Relaxed structures from a DFT study of these cases:
- HfCl4 adsorbed on a full inhibitor layer of butanethiol (bound by BuSH + OH* → C4H9S* + H2O; 5.2 per nm²) on amorphous InGaZnO4 with 6.9 OH per nm²
- the reaction [C4H9S]* + HfCl4 → Cl* + [C4H9S]HfCl3 at a full inhibitor layer of butanethiol (bound by BuSH + OH* → C4H9S* + H2O; 5.2 per nm²) on amorphous InGaZnO4 with 6.9 OH per nm²
- the reaction HfCl4 → HfCl3* + Cl* at a full inhibitor layer of butanethiol (bound by BuSH + OH* → C4H9S* + H2O; 5.2 per nm²) on amorphous InGaZnO4 with 6.9 OH per nm²
- the reaction O-H* + HfCl4 → O-HfCl3* + HCl at a full inhibitor layer of butanethiol (bound by BuSH + OH* → C4H9S* + H2O; 5.2 per nm²) on amorphous InGaZnO4 with 6.9 OH per nm²
- HfCl4 adsorbed on a full inhibitor layer of butanethiol (bound by BuSH + OH* → C4H9S* + H2O; 5.2 per nm²), less one molecule per cell, on amorphous InGaZnO4 with 6.9 OH per nm²
- the reaction HfCl4 → HfCl3* + Cl* at a full inhibitor layer of butanethiol (bound by BuSH + OH* → C4H9S* + H2O; 5.2 per nm²), less one molecule per cell, on amorphous InGaZnO4 with 6.9 OH per nm²
- the reaction O-H* + HfCl4 → O-HfCl3* + HCl at a full inhibitor layer of butanethiol (bound by BuSH + OH* → C4H9S* + H2O; 5.2 per nm²), less one molecule per cell, on amorphous InGaZnO4 with 6.9 OH per nm²
- the reaction [C4H9S]* + HfCl4 → Cl* + [C4H9S]HfCl3 at a full inhibitor layer of butanethiol (bound by BuSH + OH* → C4H9S* + H2O; 5.2 per nm²), less one molecule per cell, on amorphous InGaZnO4 with 6.9 OH per nm²

They can include metastable forms and reference structures, such as a clean host or a free molecule. Learned potentials proposed many of the starting structures, and made any amorphous part.

A slab (C24Cl4Ga12H62HfIn12O49S6Zn12), relaxed in r2SCAN+rVV10 with the first 49 atoms held:
182
Lattice="10.829 0 0 0.3179 10.7511 0 0 0 35" pbc="T T F"
H 6.159 1.301 6.038
H 9.985 6.903 6
O 6.706 1.677 6.732
H 1.831 8.44 6.737
O 10.09 6.826 6.95
O 8.868 9.608 7.05
H 6.772 5.285 7.134
O 2.513 8.651 7.381
H 3.297 10.146 7.561
Zn 3.717 7.121 7.902
Zn 6.086 3.032 8.03
O 6.423 4.947 7.963
O 2.601 5.678 8.016
In 7.698 0.346 8.124
Zn 0.766 6.134 8.088
Ga 9.493 8.29 8.071
O 3.888 10.652 8.162
O 5.386 7.717 8.442
O 4.489 2.702 9.114
O 0.259 7.92 9.051
O 1.716 3.176 9.243
Zn 1.709 9.127 9.236
Ga 4.83 9.322 9.173
O 7.258 2.042 9.269
In 2.622 1.39 9.402
H 9.552 5.044 9.396
O 10.501 5.272 9.447
O 6.345 10.305 9.376
O 8.415 7.617 9.45
In 3.377 4.463 9.578
In 6.727 6.307 9.645
O 9.246 10.389 9.787
O 0.994 0.127 9.881
O 3.435 8.629 10.243
In 5.629 1.426 10.6
O 8.09 4.944 10.619
O 4.987 5.459 10.582
Ga 10.218 0.599 10.681
O 9.913 2.411 10.734
Zn 8.079 2.971 10.749
In 10.23 7.105 10.838
In 7.68 9.351 10.783
In 0.573 3.853 10.89
O 3.678 0.929 11.12
O 2.184 5.177 11.183
Zn 4.381 7.154 11.381
O 6.287 7.765 11.385
O 6.467 2.804 11.964
Zn 2.419 8.977 11.968
O 0.609 8.476 11.794
O 6.65 0.139 11.953
O 10.364 5.421 12.194
Zn 5.658 4.577 12.313
O 8.817 8.275 12.28
O 1.553 2.364 12.395
O 10.04 0.297 12.536
Ga 8.645 4.897 12.581
Ga 2.977 1.225 12.778
O 3.357 7.441 12.961
Ga 10.262 9.27 13.002
O 7.076 5.731 13.144
Ga 7.136 7.6 13.127
In 2.387 5.504 13.219
O 8.761 3.077 13.358
O 2.759 10.289 13.352
In 6.675 1.395 13.554
In 10.68 2.137 13.587
O 4.185 4.545 13.662
O 4.434 1.61 13.864
O 5.955 8.841 13.95
Zn 4.075 8.827 14.21
H 0.923 7.396 14.46
O 1.224 6.462 14.642
O 11.031 8.886 14.599
O 0.692 3.798 14.724
Ga 4.569 3.184 14.837
O 8.15 7.939 14.847
O 7.724 0.165 14.902
O 8.99 5.16 14.889
O 6.441 3.014 15.011
Zn 1.633 10.154 15.037
Ga 8.203 3.503 15.177
O 0.292 0.998 15.349
Ga 7.069 9.39 15.335
Ga 10.815 5.37 15.524
Ga 8.252 6.496 15.97
Zn 9.085 0.69 16.184
O 9.247 2.587 16.325
Zn 10.275 8.543 16.315
S 3.336 9.399 16.314
H 2.534 7.116 16.383
H 6.116 0.986 16.686
In 0.648 2.661 16.654
S 3.371 2.786 16.723
O 9.954 6.751 16.652
H 4.138 7.339 17.116
C 3.116 7.73 17.068
O 0.626 4.714 17.185
H 4.069 5.022 17.288
S 6.663 5.806 17.29
S 6.457 9.425 17.435
C 5.812 0.474 17.6
H 4.729 0.572 17.684
S 10.408 10.161 17.813
C 3.597 4.22 17.853
H 10.938 5.079 17.916
H 2.584 4.537 18.093
H 1.512 8.215 18.433
C 2.499 7.737 18.452
H 7.556 7.591 18.612
H 7.587 0.92 18.741
H 2.314 6.689 18.71
C 6.505 1.073 18.803
H 6.37 2.156 18.757
H 8.512 6.118 18.827
C 7.502 6.519 18.782
H 5.434 4.125 18.983
C 4.377 3.885 19.119
H 8.429 9.557 19.061
Cl 8.747 3.516 19.182
H 2.793 1.028 19.282
S 0.717 2.215 19.333
H 4.339 2.814 19.317
C 9.494 9.511 19.284
H 4.39 8.008 19.434
H 9.788 8.462 19.367
H 3.419 9.453 19.379
C 3.36 8.37 19.538
H 5.683 6.417 19.912
H 4.866 0.638 20.089
C 5.957 0.556 20.122
C 2.246 1.528 20.085
H 3.881 5.729 20.061
C 6.751 6.256 20.067
H 6.483 10.234 20.222
H 2.71 4.477 20.329
C 3.789 4.666 20.288
Cl 10.864 6.082 20.32
H 9.267 0.588 20.398
H 2.828 2.374 20.433
H 6.887 5.216 20.373
C 9.894 10.295 20.517
H 10.98 10.315 20.573
H 7.144 8.226 20.763
Hf 10.339 3.883 20.909
C 2.839 8.062 20.937
H 1.997 10.368 20.89
H 2.85 6.992 21.143
C 7.247 7.206 21.148
H 1.802 8.385 21.059
H 6.24 2.378 21.249
C 1.95 0.603 21.258
C 6.492 1.319 21.321
H 8.318 7.043 21.298
H 7.578 1.263 21.375
C 4.398 4.368 21.646
H 5.474 4.53 21.657
H 3.438 8.556 21.702
H 1.086 0.987 21.8
H 8.253 9.727 21.8
C 9.345 9.729 21.822
H 4.222 10.612 21.825
H 4.218 3.332 21.937
H 9.654 8.683 21.92
C 3.106 0.477 22.25
H 6.093 0.939 22.263
H 3.541 1.465 22.424
H 3.954 5 22.417
H 5.447 7.251 22.358
Cl 1.209 3.507 22.522
C 6.522 7.094 22.48
Cl 8.663 3.89 22.558
H 6.671 6.112 22.933
H 9.259 0.827 22.951
C 9.83 10.517 23.033
H 10.912 10.441 23.143
H 6.892 7.843 23.183
H 2.485 9.676 23.454
C 2.966 10.649 23.583
H 9.376 10.143 23.952
H 1.927 0.565 24.06
H 3.805 10.517 24.267

A slab (C24Cl4Ga12H62HfIn12O49S6Zn12), relaxed in r2SCAN+rVV10 with the first 49 atoms held:
182
Lattice="10.829 0 0 0.3179 10.7511 0 0 0 35" pbc="T T F"
H 6.159 1.301 6.038
H 9.985 6.903 6
O 6.706 1.677 6.732
H 1.831 8.44 6.737
O 10.09 6.826 6.95
O 8.868 9.608 7.05
H 6.772 5.285 7.134
O 2.513 8.651 7.381
H 3.297 10.146 7.561
Zn 3.717 7.121 7.902
Zn 6.086 3.032 8.03
O 6.423 4.947 7.963
O 2.601 5.678 8.016
In 7.698 0.346 8.124
Zn 0.766 6.134 8.088
Ga 9.493 8.29 8.071
O 3.888 10.652 8.162
O 5.386 7.717 8.442
O 4.489 2.702 9.114
O 0.259 7.92 9.051
O 1.716 3.176 9.243
Zn 1.709 9.127 9.236
Ga 4.83 9.322 9.173
O 7.258 2.042 9.269
In 2.622 1.39 9.402
H 9.552 5.044 9.396
O 10.501 5.272 9.447
O 6.345 10.305 9.376
O 8.415 7.617 9.45
In 3.377 4.463 9.578
In 6.727 6.307 9.645
O 9.246 10.389 9.787
O 0.994 0.127 9.881
O 3.435 8.629 10.243
In 5.629 1.426 10.6
O 8.09 4.944 10.619
O 4.987 5.459 10.582
Ga 10.218 0.599 10.681
O 9.913 2.411 10.734
Zn 8.079 2.971 10.749
In 10.23 7.105 10.838
In 7.68 9.351 10.783
In 0.573 3.853 10.89
O 3.678 0.929 11.12
O 2.184 5.177 11.183
Zn 4.381 7.154 11.381
O 6.287 7.765 11.385
O 6.467 2.804 11.964
Zn 2.419 8.977 11.968
O 0.612 8.494 11.74
O 6.618 0.116 11.967
O 10.376 5.422 12.196
Zn 5.681 4.58 12.314
O 8.813 8.274 12.3
O 1.54 2.385 12.422
O 10.021 0.287 12.527
Ga 8.663 4.896 12.606
Ga 2.96 1.226 12.776
O 3.35 7.454 12.957
Ga 10.29 9.261 12.975
Ga 7.139 7.616 13.133
In 2.414 5.526 13.202
O 7.095 5.752 13.153
O 8.763 3.074 13.363
O 2.73 10.295 13.36
In 6.615 1.38 13.565
In 10.662 2.114 13.599
O 4.196 4.562 13.64
O 4.409 1.622 13.855
O 5.94 8.767 14.03
Zn 4.041 8.82 14.227
H 0.941 7.301 14.499
O 11.086 8.796 14.534
O 1.243 6.364 14.689
Ga 4.558 3.203 14.832
O 0.612 3.682 14.872
O 9.008 5.147 14.877
O 8.188 7.98 14.939
O 7.574 0.17 14.99
O 6.427 3.037 14.952
Zn 1.576 10.165 15.061
Ga 8.182 3.498 15.179
O 0.111 0.929 15.336
Ga 6.998 9.365 15.439
Ga 10.825 5.3 15.612
Ga 8.257 6.456 15.969
Zn 10.098 8.5 16.126
Zn 8.962 0.718 16.228
S 3.316 9.435 16.313
O 9.092 2.611 16.458
H 2.391 7.2 16.513
In 0.537 2.558 16.741
S 3.398 2.806 16.696
O 9.943 6.704 16.692
H 6.197 0.918 17.138
H 4.071 5.078 17.187
S 6.625 5.716 17.207
H 4.017 7.374 17.209
C 3.018 7.819 17.152
O 0.574 4.662 17.312
S 6.463 9.27 17.576
S 10.309 10.037 17.698
C 3.589 4.29 17.761
C 5.811 0.297 17.95
H 4.725 0.411 17.958
H 2.579 4.626 17.991
H 10.858 5.083 17.985
C 2.43 7.952 18.545
H 1.448 8.432 18.494
H 8.817 4.212 18.594
H 5.429 3.814 18.739
H 8.267 6.681 18.712
C 7.502 5.912 18.819
H 2.26 6.928 18.906
S 0.741 1.636 19.008
C 4.383 3.972 19.012
H 8.508 9.164 19.05
H 9.977 8.178 19.117
H 7.503 0.686 19.237
C 9.592 9.201 19.17
C 6.408 0.729 19.28
C 8.099 4.613 19.319
H 3.316 9.765 19.268
H 6.151 1.786 19.417
H 4.035 3.024 19.437
H 7.316 3.851 19.383
H 4.357 8.363 19.397
H 6.755 6.294 19.518
C 3.323 8.7 19.527
H 4.634 6.021 19.62
H 2.123 3.505 19.715
C 4.26 5.085 20.049
C 1.22 3.034 20.087
H 0.429 3.785 20.084
H 3.199 5.262 20.256
H 6.523 9.647 20.398
H 5.114 10.684 20.449
H 9.266 0.115 20.534
C 10.021 9.865 20.463
H 11.103 10.024 20.455
C 6.209 10.694 20.48
H 9.71 5.29 20.594
H 9.398 2.704 20.697
C 8.747 4.775 20.692
C 2.897 8.511 20.976
H 2.38 0.646 21.053
H 1.874 8.858 21.141
H 3.513 1.964 21.241
H 6.029 4.529 21.185
H 8.129 5.428 21.319
H 2.935 7.456 21.262
C 8.92 3.423 21.368
C 4.977 4.768 21.354
C 1.449 2.524 21.508
H 10.075 8.031 21.588
C 2.596 1.532 21.656
H 7.949 3.011 21.651
H 8.546 8.883 21.695
C 9.632 9.031 21.678
H 3.546 9.065 21.66
C 6.358 0.528 21.805
H 7.448 0.599 21.844
H 4.524 3.904 21.847
H 5.959 1.537 21.947
H 0.532 2.056 21.881
H 4.935 5.607 22.052
H 1.636 3.395 22.153
H 9.545 3.49 22.263
H 6.354 10.673 22.654
C 10.091 9.682 22.976
H 0.35 9.79 22.992
C 2.825 1.136 23.107
H 9.662 10.681 23.085
H 3.638 0.413 23.204
H 1.926 0.686 23.535
H 3.079 2.006 23.719
H 9.799 9.097 23.849
Cl 9.559 5.974 24.038
Cl 6.684 3.496 24.334
Cl 10.266 2.338 24.903
Hf 8.775 4.084 25.103
Cl 8.58 4.58 27.338

A slab (C24Cl4Ga12H62HfIn12O49S6Zn12), relaxed in r2SCAN+rVV10 with the first 49 atoms held:
182
Lattice="10.829 0 0 0.3179 10.7511 0 0 0 35" pbc="T T F"
H 6.159 1.301 6.038
H 9.985 6.903 6
O 6.706 1.677 6.732
H 1.831 8.44 6.737
O 10.09 6.826 6.95
O 8.868 9.608 7.05
H 6.772 5.285 7.134
O 2.513 8.651 7.381
H 3.297 10.146 7.561
Zn 3.717 7.121 7.902
Zn 6.086 3.032 8.03
O 6.423 4.947 7.963
O 2.601 5.678 8.016
In 7.698 0.346 8.124
Zn 0.766 6.134 8.088
Ga 9.493 8.29 8.071
O 3.888 10.652 8.162
O 5.386 7.717 8.442
O 4.489 2.702 9.114
O 0.259 7.92 9.051
O 1.716 3.176 9.243
Zn 1.709 9.127 9.236
Ga 4.83 9.322 9.173
O 7.258 2.042 9.269
In 2.622 1.39 9.402
H 9.552 5.044 9.396
O 10.501 5.272 9.447
O 6.345 10.305 9.376
O 8.415 7.617 9.45
In 3.377 4.463 9.578
In 6.727 6.307 9.645
O 9.246 10.389 9.787
O 0.994 0.127 9.881
O 3.435 8.629 10.243
In 5.629 1.426 10.6
O 8.09 4.944 10.619
O 4.987 5.459 10.582
Ga 10.218 0.599 10.681
O 9.913 2.411 10.734
Zn 8.079 2.971 10.749
In 10.23 7.105 10.838
In 7.68 9.351 10.783
In 0.573 3.853 10.89
O 3.678 0.929 11.12
O 2.184 5.177 11.183
Zn 4.381 7.154 11.381
O 6.287 7.765 11.385
O 6.467 2.804 11.964
Zn 2.419 8.977 11.968
O 0.606 8.485 11.785
O 6.647 0.138 11.952
O 10.365 5.429 12.197
Zn 5.651 4.576 12.316
O 8.817 8.278 12.284
O 1.552 2.372 12.402
O 10.038 0.308 12.537
Ga 8.641 4.902 12.55
Ga 2.971 1.223 12.775
O 3.349 7.433 12.959
Ga 10.266 9.279 12.998
O 7.082 5.726 13.134
Ga 7.146 7.594 13.135
In 2.362 5.5 13.227
O 2.766 10.286 13.349
O 8.773 3.118 13.354
In 6.652 1.389 13.555
In 10.678 2.151 13.594
O 4.173 4.548 13.66
O 4.43 1.61 13.856
O 5.96 8.836 13.949
Zn 4.078 8.808 14.208
H 0.913 7.404 14.476
O 11.039 8.898 14.592
O 0.683 3.823 14.732
O 1.204 6.465 14.655
Ga 4.562 3.184 14.829
O 7.719 0.163 14.889
O 8.15 7.926 14.864
O 6.435 3.014 15.007
O 8.956 5.18 14.99
Zn 1.651 10.156 15.04
Ga 8.194 3.514 15.167
O 0.319 1.005 15.34
Ga 7.069 9.385 15.336
Ga 10.795 5.384 15.558
Ga 8.254 6.537 16.07
Zn 9.058 0.688 16.186
O 9.247 2.578 16.293
H 2.601 7.073 16.324
Zn 10.27 8.581 16.303
S 3.351 9.376 16.313
In 0.654 2.656 16.645
S 3.368 2.766 16.711
O 9.973 6.795 16.7
H 6.213 1.014 16.783
C 3.106 7.703 17.055
O 0.582 4.691 17.214
H 4.023 5.031 17.225
H 4.132 7.347 17.192
S 6.604 6.01 17.391
S 6.534 9.418 17.453
C 5.88 0.462 17.665
H 4.795 0.56 17.72
C 3.594 4.22 17.813
S 10.456 10.208 17.792
H 10.896 5.035 17.956
H 2.584 4.512 18.092
H 1.354 8.075 18.267
C 2.374 7.694 18.381
H 2.262 6.64 18.661
H 7.628 0.898 18.836
H 8.324 6.985 18.803
C 6.542 1.002 18.912
H 5.482 4.149 18.858
H 6.359 2.078 18.952
C 4.429 3.916 19.046
C 7.442 6.378 19.005
H 8.533 9.466 19.059
Cl 8.853 3.323 19.2
H 4.393 2.851 19.274
H 9.978 8.481 19.348
H 3.022 9.514 19.324
C 9.603 9.504 19.268
H 2.927 0.99 19.43
S 0.865 2.205 19.388
H 7.782 5.419 19.384
H 4.166 8.202 19.435
C 3.099 8.435 19.497
H 6.33 8.076 19.701
H 3.923 5.78 19.959
H 5.573 6.539 20.037
C 6.534 7.049 20.01
H 4.942 0.319 20.153
C 6.036 0.356 20.191
C 2.374 1.537 20.197
C 3.9 4.72 20.225
H 6.681 10.063 20.23
Cl 10.685 6.035 20.325
H 9.242 0.566 20.419
H 2.84 4.489 20.367
H 2.967 2.386 20.522
C 9.958 10.301 20.507
H 11.04 10.411 20.549
Hf 10.422 3.797 20.944
C 2.576 8.08 20.883
H 1.527 8.363 21.004
H 2.63 7.006 21.065
H 2 10.445 21.075
C 2.029 0.671 21.402
C 6.493 1.093 21.439
H 5.73 4.604 21.389
C 7.146 7.035 21.406
H 8.148 7.464 21.363
H 7.577 1.177 21.472
H 6.103 2.112 21.455
C 4.653 4.483 21.522
H 7.283 6.002 21.74
H 3.154 8.578 21.661
H 9.851 8.618 21.835
H 8.38 9.572 21.777
C 9.47 9.644 21.792
H 1.202 1.132 21.944
H 4.481 3.47 21.891
H 4.267 10.593 21.935
H 6.134 8.83 22.088
H 4.322 5.167 22.305
C 3.191 0.495 22.375
H 6.171 0.594 22.355
C 6.287 7.796 22.408
H 3.675 1.462 22.542
Cl 1.387 3.715 22.503
H 5.301 7.336 22.505
Cl 8.794 3.543 22.616
H 9.271 0.688 23.016
C 9.915 10.397 23.039
H 11.001 10.389 23.136
H 6.744 7.821 23.399
H 2.55 9.713 23.585
C 3.051 10.676 23.711
H 9.499 9.94 23.94
H 2.029 0.604 24.198
H 3.894 10.525 24.387

A slab (C24Ga12H62In12O49S6Zn12), relaxed in r2SCAN+rVV10 with the first 49 atoms held:
177
Lattice="10.829 0 0 0.3179 10.7511 0 0 0 32.5" pbc="T T F"
H 6.159 1.301 6.038
H 9.985 6.903 6
O 6.706 1.677 6.732
H 1.831 8.44 6.737
O 10.09 6.826 6.95
O 8.868 9.608 7.05
H 6.772 5.285 7.134
O 2.513 8.651 7.381
H 3.297 10.146 7.561
Zn 3.717 7.121 7.902
Zn 6.086 3.032 8.03
O 6.423 4.947 7.963
O 2.601 5.678 8.016
In 7.698 0.346 8.124
Zn 0.766 6.134 8.088
Ga 9.493 8.29 8.071
O 3.888 10.652 8.162
O 5.386 7.717 8.442
O 4.489 2.702 9.114
O 0.259 7.92 9.051
O 1.716 3.176 9.243
Zn 1.709 9.127 9.236
Ga 4.83 9.322 9.173
O 7.258 2.042 9.269
In 2.622 1.39 9.402
H 9.552 5.044 9.396
O 10.501 5.272 9.447
O 6.345 10.305 9.376
O 8.415 7.617 9.45
In 3.377 4.463 9.578
In 6.727 6.307 9.645
O 9.246 10.389 9.787
O 0.994 0.127 9.881
O 3.435 8.629 10.243
In 5.629 1.426 10.6
O 8.09 4.944 10.619
O 4.987 5.459 10.582
Ga 10.218 0.599 10.681
O 9.913 2.411 10.734
Zn 8.079 2.971 10.749
In 10.23 7.105 10.838
In 7.68 9.351 10.783
In 0.573 3.853 10.89
O 3.678 0.929 11.12
O 2.184 5.177 11.183
Zn 4.381 7.154 11.381
O 6.287 7.765 11.385
O 6.467 2.804 11.964
Zn 2.419 8.977 11.968
O 0.61 8.467 11.794
O 6.616 0.12 11.962
O 10.374 5.421 12.197
Zn 5.668 4.579 12.305
O 8.805 8.271 12.305
O 1.555 2.376 12.389
O 10.024 0.277 12.521
Ga 8.657 4.896 12.593
Ga 2.977 1.23 12.785
O 3.341 7.439 12.952
Ga 10.271 9.257 13.006
O 7.089 5.737 13.148
Ga 7.136 7.599 13.129
In 2.382 5.516 13.219
O 8.772 3.079 13.354
O 2.747 10.292 13.356
In 10.669 2.128 13.545
In 6.611 1.385 13.559
O 4.192 4.578 13.632
O 4.406 1.656 13.886
O 5.945 8.782 13.993
Zn 4.051 8.772 14.226
H 0.926 7.339 14.531
O 11.014 8.83 14.607
O 1.237 6.407 14.714
O 0.654 3.736 14.789
O 7.641 0.157 14.918
Ga 4.589 3.256 14.851
O 8.997 5.149 14.887
O 8.165 7.939 14.942
O 6.456 3.025 14.96
Zn 1.578 10.155 15.029
Ga 8.213 3.483 15.18
O 0.154 0.952 15.271
Ga 7.031 9.371 15.381
Ga 10.804 5.32 15.586
Ga 8.22 6.433 16.002
Zn 9.037 0.715 16.143
Zn 10.063 8.498 16.233
S 3.315 9.437 16.281
O 9.16 2.606 16.44
In 0.621 2.572 16.643
H 5.951 0.927 16.682
S 3.443 2.896 16.73
O 9.893 6.695 16.734
H 2.28 7.29 16.733
S 6.504 5.608 17.074
O 0.507 4.646 17.27
H 3.963 7.4 17.285
C 2.997 7.914 17.265
H 4.021 5.138 17.419
S 6.424 9.392 17.489
C 5.692 0.436 17.62
H 4.607 0.488 17.72
S 10.277 10.111 17.737
C 3.479 4.323 17.892
H 10.76 5.037 17.934
H 2.439 4.622 18.004
H 1.664 8.914 18.608
H 7.459 1.102 18.66
H 6.106 2.205 18.683
C 2.526 8.245 18.671
C 6.371 1.146 18.773
S 1.285 1.715 18.839
C 6.916 6.107 18.794
H 7.353 7.107 18.777
H 8.776 5.059 19.046
H 8.371 9.395 19.033
H 2.167 7.312 19.128
H 3.953 9.788 19.068
C 4.072 3.952 19.242
H 5.165 3.972 19.196
H 5.946 6.199 19.291
C 9.358 9.78 19.285
H 9.774 2.01 19.426
H 3.775 2.931 19.499
H 7.37 4.128 19.524
C 7.803 5.134 19.549
H 4.459 8.207 19.616
C 3.593 8.877 19.553
H 8.915 0.01 19.746
H 10.145 7.849 19.836
C 10.727 2.282 19.89
H 10.757 3.373 19.953
C 5.943 0.638 20.142
H 3.822 5.929 20.091
H 4.852 0.708 20.213
C 10.118 8.873 20.233
H 6.502 10.323 20.235
C 3.574 4.89 20.339
H 0.328 9.199 20.31
H 2.478 4.838 20.363
C 3.088 9.217 20.947
H 2.301 9.975 20.892
C 7.981 5.609 20.988
H 8.471 6.585 20.974
H 10.843 0.58 21.19
H 6.316 2.479 21.212
H 7.67 1.349 21.253
C 6.578 1.42 21.282
C 10.854 1.672 21.28
H 2.156 1.853 21.407
H 6.992 5.779 21.428
H 2.677 8.336 21.45
H 9.795 4.539 21.507
H 8.446 8.573 21.57
C 9.49 8.9 21.625
H 3.886 9.62 21.575
C 4.135 4.536 21.708
H 5.225 4.612 21.72
H 9.973 1.949 21.873
H 8.313 3.661 21.878
C 8.77 4.652 21.867
C 1.285 2.096 22.023
H 3.877 3.51 21.98
H 9.459 9.936 21.979
H 1.285 3.188 22.135
H 6.246 1.059 22.258
H 10.348 7.013 22.272
H 3.748 5.198 22.486
C 10.264 8.045 22.619
H 0.449 8.431 22.747
H 8.82 5.01 22.897
H 1.431 0.341 23.281
C 1.412 1.43 23.384
H 9.782 8.03 23.598
H 2.332 1.73 23.892
H 0.569 1.685 24.033

A slab (C24Ga12H62In12O49S6Zn12), relaxed in r2SCAN+rVV10 with the first 49 atoms held:
177
Lattice="10.829 0 0 0.3179 10.7511 0 0 0 32.5" pbc="T T F"
H 6.159 1.301 6.038
H 9.985 6.903 6
O 6.706 1.677 6.732
H 1.831 8.44 6.737
O 10.09 6.826 6.95
O 8.868 9.608 7.05
H 6.772 5.285 7.134
O 2.513 8.651 7.381
H 3.297 10.146 7.561
Zn 3.717 7.121 7.902
Zn 6.086 3.032 8.03
O 6.423 4.947 7.963
O 2.601 5.678 8.016
In 7.698 0.346 8.124
Zn 0.766 6.134 8.088
Ga 9.493 8.29 8.071
O 3.888 10.652 8.162
O 5.386 7.717 8.442
O 4.489 2.702 9.114
O 0.259 7.92 9.051
O 1.716 3.176 9.243
Zn 1.709 9.127 9.236
Ga 4.83 9.322 9.173
O 7.258 2.042 9.269
In 2.622 1.39 9.402
H 9.552 5.044 9.396
O 10.501 5.272 9.447
O 6.345 10.305 9.376
O 8.415 7.617 9.45
In 3.377 4.463 9.578
In 6.727 6.307 9.645
O 9.246 10.389 9.787
O 0.994 0.127 9.881
O 3.435 8.629 10.243
In 5.629 1.426 10.6
O 8.09 4.944 10.619
O 4.987 5.459 10.582
Ga 10.218 0.599 10.681
O 9.913 2.411 10.734
Zn 8.079 2.971 10.749
In 10.23 7.105 10.838
In 7.68 9.351 10.783
In 0.573 3.853 10.89
O 3.678 0.929 11.12
O 2.184 5.177 11.183
Zn 4.381 7.154 11.381
O 6.287 7.765 11.385
O 6.467 2.804 11.964
Zn 2.419 8.977 11.968
O 0.612 8.496 11.739
O 6.618 0.117 11.967
O 10.375 5.424 12.195
Zn 5.681 4.578 12.319
O 8.812 8.274 12.303
O 1.54 2.387 12.423
O 10.019 0.289 12.528
Ga 8.662 4.896 12.601
Ga 2.96 1.227 12.776
O 3.353 7.456 12.958
Ga 10.291 9.263 12.975
Ga 7.139 7.613 13.134
In 2.422 5.527 13.201
O 7.096 5.749 13.157
O 8.763 3.079 13.366
O 2.732 10.296 13.358
In 6.62 1.382 13.565
In 10.661 2.117 13.602
O 4.199 4.56 13.643
O 4.409 1.619 13.857
O 5.943 8.762 14.033
Zn 4.045 8.825 14.226
H 0.947 7.3 14.495
O 0.26 8.796 14.531
O 1.25 6.364 14.686
Ga 4.558 3.198 14.835
O 0.614 3.68 14.873
O 9.012 5.151 14.883
O 8.188 7.977 14.948
O 7.575 0.172 14.99
O 6.427 3.037 14.956
Zn 1.576 10.167 15.061
Ga 8.181 3.506 15.184
O 0.112 0.929 15.337
Ga 7.003 9.365 15.439
Ga 10.83 5.301 15.609
Ga 8.269 6.459 15.984
Zn 10.109 8.505 16.127
Zn 8.962 0.722 16.227
S 3.317 9.441 16.309
O 9.092 2.613 16.458
H 2.394 7.205 16.515
In 0.534 2.561 16.744
S 3.405 2.81 16.703
O 9.96 6.711 16.694
H 6.177 0.913 17.127
H 4.1 5.079 17.173
S 6.669 5.678 17.238
H 4.018 7.384 17.215
C 3.019 7.828 17.153
O 0.578 4.665 17.309
S 6.465 9.266 17.574
S 10.309 10.045 17.697
C 3.604 4.304 17.753
C 5.801 0.292 17.944
H 4.714 0.396 17.957
H 2.597 4.653 17.972
H 10.864 5.089 17.982
C 2.427 7.969 18.544
H 1.446 8.451 18.486
H 8.832 4.182 18.701
H 8.314 6.661 18.729
H 5.434 3.83 18.754
C 7.537 5.905 18.852
H 2.253 6.948 18.91
S 0.719 1.654 19.014
C 4.386 3.995 19.015
H 8.511 9.165 19.047
H 9.987 8.19 19.123
H 7.496 0.696 19.22
C 9.594 9.211 19.17
C 6.401 0.734 19.268
H 3.308 9.787 19.262
H 6.141 1.791 19.4
H 4.03 3.055 19.448
C 8.113 4.617 19.405
H 4.353 8.388 19.396
H 7.319 3.869 19.493
H 6.788 6.32 19.531
C 3.317 8.722 19.523
H 4.629 6.053 19.591
H 2.1 3.536 19.689
C 4.256 5.123 20.034
C 1.208 3.059 20.08
H 0.409 3.802 20.089
H 3.193 5.299 20.232
H 6.528 9.656 20.395
H 9.257 0.133 20.523
C 10.015 9.884 20.461
H 11.096 10.046 20.458
H 5.117 10.689 20.45
C 6.212 10.703 20.474
H 9.722 5.328 20.659
C 8.751 4.832 20.776
H 9.393 2.766 20.915
H 2.379 0.676 21.014
C 2.891 8.536 20.972
H 1.868 8.884 21.136
H 3.523 1.982 21.216
H 6.025 4.626 21.195
H 2.928 7.481 21.259
C 4.966 4.836 21.35
H 8.136 5.526 21.362
C 1.464 2.555 21.499
C 8.9 3.52 21.534
C 2.604 1.552 21.629
H 10.053 8.052 21.59
H 8.534 8.922 21.701
H 3.539 9.089 21.656
C 9.622 9.057 21.68
C 6.369 0.543 21.794
H 7.457 0.632 21.818
H 7.917 3.127 21.803
H 4.529 3.966 21.847
H 5.955 1.545 21.942
H 0.55 2.099 21.893
H 4.892 5.683 22.036
H 1.673 3.428 22.133
H 9.476 3.643 22.453
H 6.385 10.681 22.646
C 10.095 9.703 22.975
H 0.355 9.793 22.984
C 2.837 1.134 23.073
H 9.682 10.709 23.086
H 3.643 0.403 23.155
H 1.935 0.685 23.498
H 3.101 1.992 23.697
H 9.8 9.122 23.85
